Relaxed surfaces of PrY17Ir6O36 (P1)

Miller indices refer to the conventional cell with roughly a = 9.5 Å, b = 9.5 Å, c = 10.4 Å, alpha = 90.0°, beta = 90.0°, gamma = 60.0°. A slab's termination, or an adsorbate's site, needn't be the most stable one. Unless it was free, the lattice is the bulk crystal's, which may come from another functional.

A (001) slab (12 Ir, 72 O, 2 Pr and 34 Y atoms), relaxed in r2SCAN with the first 67 atoms held:
120
Lattice="9.7022 0 0 -4.8404 8.4096 0 0 0 34.8357" pbc="T T F"
Ir 0.021 5.579 12.08
Y -0.819 2.204 12.243
Y 3.352 6.517 12.254
Y -2.464 7.999 12.272
O 3.745 1.398 12.661
O 6.642 2.51 12.702
O 4.191 4.418 12.663
O 0.669 3.818 13.052
O -1.817 5.91 13.067
O 1.232 7.001 13.052
Ir 4.853 2.775 13.721
O -0.544 1.683 14.371
O 3.685 6.923 14.412
O -2.97 8.08 14.43
O 5.455 1.033 14.692
O 5.94 4.264 14.696
O 3.11 3.032 14.796
Y 0.889 3.33 15.198
Y -2.347 5.993 15.213
Y 1.526 7.389 15.204
Ir 4.885 8.355 15.412
Y 3.341 0.915 15.61
Pr 7.228 2.369 15.551
Y 4.031 5.035 15.605
O -1.044 4.234 15.968
O 1.797 5.31 16.034
O -0.639 7.239 16.047
O 7.858 0.176 16.412
O 1.207 1.414 16.386
O 5.529 6.606 16.411
Ir 0.03 5.576 17.085
O 3.68 1.311 17.757
O 6.745 2.433 17.829
O 4.237 4.511 17.751
O 0.672 3.898 18.119
O -1.737 5.807 18.137
O 1.127 6.956 18.179
Y 1.534 1.803 18.537
Y 7.353 0.328 18.576
Y 5.726 6.101 18.561
Ir 4.876 2.752 18.75
Y 2.391 5.161 18.908
Y -0.816 7.808 18.933
Y -1.491 3.709 18.959
O -3.059 8.101 19.338
O -0.635 1.606 19.36
O 3.779 6.94 19.363
O 5.515 0.993 19.735
O 3.008 3.066 19.688
O 6.067 4.199 19.741
Ir 4.886 8.351 20.397
O -1.177 4.106 21.095
O 1.875 5.237 21.059
O -0.628 7.32 21.087
O 7.952 0.195 21.438
O 1.137 1.349 21.421
O 5.553 6.697 21.451
Y 2.496 3.146 21.832
Y 5.712 0.494 21.889
Y 6.404 4.61 21.902
Ir 0.031 5.552 22.051
Y -0.809 2.178 22.213
Y 3.362 6.491 22.224
Y -2.454 7.972 22.242
O 3.755 1.371 22.632
O 4.201 4.391 22.633
O 6.653 2.484 22.672
O 3.686 1.385 7.943
O 4.272 4.492 7.939
O 6.661 2.435 7.956
O 0.763 3.816 8.28
O -1.878 5.801 8.305
O 1.163 7.112 8.293
Y 7.185 0.446 8.814
Y 1.685 1.916 8.773
Ir 4.866 2.773 8.819
Y 2.272 5.275 8.847
Y 5.72 5.945 8.81
Y -1.374 3.768 8.867
Y -0.85 7.682 8.868
O -0.594 1.568 9.302
O 3.787 7.045 9.308
O -3.15 8.105 9.285
O 5.397 1.096 9.894
O 3.128 3.153 9.851
O 6.046 4.074 9.897
Ir 4.874 8.376 10.403
O -1.148 4.133 11.113
O 1.844 5.296 11.091
O -0.652 7.314 11.117
O 7.886 0.235 11.404
O 1.163 1.416 11.382
O 5.561 6.665 11.409
Y 2.488 3.2 11.906
Y 5.677 0.509 11.962
Y 6.42 4.617 11.966
O 0.715 3.802 23.035
O -1.834 5.846 23.037
O 1.238 7.006 23.011
Ir 4.859 2.74 23.803
O 3.711 6.884 24.339
O -0.59 1.751 24.355
O -2.816 8.032 24.435
O 5.439 1.127 24.981
O 5.874 4.109 24.976
O 3.234 3.03 25.063
Y 1.626 7.49 25.127
Y 0.937 3.401 25.21
Y -2.439 5.879 25.167
Ir -4.768 8.366 25.337
Y 3.977 5.198 25.645
Y 3.188 0.842 25.799
Pr 7.429 2.332 25.756
O 1.691 5.376 26.046
O -0.924 4.341 26.076
O 7.966 0.182 26.276
O 1.163 1.454 26.277
O 5.499 6.603 26.277
Ir -0.186 6.241 26.712
O -0.789 7.836 27.351

A (001) slab (12 Ir, 72 O, 2 Pr and 34 Y atoms), relaxed in r2SCAN with the first 67 atoms held:
120
Lattice="9.7022 0 0 -4.8404 8.4096 0 0 0 34.8501" pbc="T T F"
Ir 4.866 2.779 12.159
Y 2.381 5.188 12.317
Y -0.827 7.835 12.341
Y -1.502 3.736 12.367
O -3.069 8.127 12.746
O -0.646 1.632 12.768
O 3.769 6.966 12.772
O 5.505 1.019 13.144
O 2.998 3.092 13.096
O 6.057 4.225 13.15
Ir 4.875 8.378 13.805
O -1.187 4.133 14.504
O 1.864 5.264 14.468
O -0.638 7.346 14.495
O 7.941 0.221 14.847
O 1.126 1.376 14.829
O 5.542 6.723 14.859
Y 2.486 3.172 15.241
Y 5.702 0.52 15.298
Y 6.393 4.636 15.31
Ir 0.021 5.579 15.459
Y -0.819 2.204 15.622
Y 3.352 6.517 15.633
Y -2.464 7.999 15.651
O 3.745 1.398 16.04
O 4.191 4.418 16.042
O 6.642 2.51 16.081
O 0.669 3.818 16.431
O -1.817 5.91 16.447
O 1.232 7.001 16.431
Ir 4.853 2.775 17.1
O -0.544 1.683 17.751
O 3.685 6.923 17.791
O -2.97 8.08 17.809
O 5.455 1.033 18.071
O 5.94 4.264 18.075
O 3.11 3.032 18.175
Y 0.889 3.33 18.577
Y -2.347 5.993 18.592
Y 1.526 7.389 18.583
Ir 4.885 8.355 18.791
Pr 7.228 2.369 18.93
Y 3.341 0.915 18.989
Y 4.031 5.035 18.984
O -1.044 4.234 19.347
O 1.797 5.31 19.413
O -0.639 7.239 19.426
O 7.858 0.176 19.791
O 1.207 1.414 19.765
O 5.529 6.606 19.79
Ir 0.03 5.576 20.464
O 3.68 1.311 21.136
O 4.237 4.511 21.13
O 6.745 2.433 21.208
O 0.672 3.898 21.498
O -1.737 5.807 21.516
O 1.127 6.956 21.558
Y 1.534 1.803 21.916
Y 5.726 6.101 21.94
Y 7.353 0.328 21.955
Ir 4.876 2.752 22.129
Y -1.491 3.709 22.338
Y 2.391 5.161 22.287
Y -0.816 7.808 22.312
O -0.635 1.606 22.739
O 3.779 6.94 22.742
O -3.059 8.101 22.717
O -0.505 1.688 7.967
O 3.665 7.017 7.991
O -3.037 8.075 7.996
O 5.542 0.933 8.217
O 5.976 4.445 8.249
O 2.984 3.033 8.381
Pr 7.097 2.497 8.815
Y 1.669 7.516 8.844
Y 3.456 0.976 8.922
Y 0.892 3.183 8.896
Y 3.99 4.94 8.919
Y -2.515 6.117 8.857
Ir -4.832 8.394 8.875
O -1.034 4.343 9.292
O 1.713 5.329 9.396
O -0.603 7.222 9.437
O 7.964 0.321 9.938
O 1.208 1.282 9.94
O 5.39 6.732 9.958
Ir 0.013 5.599 10.487
O 3.713 1.34 11.174
O 6.704 2.5 11.209
O 4.215 4.509 11.168
O 0.683 3.85 11.442
O -1.811 5.838 11.484
O 1.156 7.022 11.528
Y 7.345 0.394 12.018
Y 1.552 1.805 12.001
Y 5.688 6.116 12.016
O 5.549 1.004 23.123
O 2.986 3.025 23.077
O 6.067 4.225 23.111
Ir 4.873 8.341 23.88
O -0.626 7.381 24.44
O -1.185 4.086 24.451
O 1.993 5.193 24.479
O 8.065 0.212 25.105
O 1.034 1.235 25.104
O 5.498 6.77 25.065
Y 2.386 3.037 25.219
Y 6.475 4.711 25.241
Y 5.742 0.576 25.304
Ir 0.054 5.572 25.405
Y -0.893 2.352 25.706
Y -2.283 7.933 25.689
Y 3.196 6.432 25.798
O 3.849 1.435 26.118
O 6.521 2.554 26.121
O 0.615 3.788 26.315
O -1.755 5.933 26.327
O 1.19 7.031 26.321
Ir 4.632 3.382 26.753
O 4.059 5.002 27.348
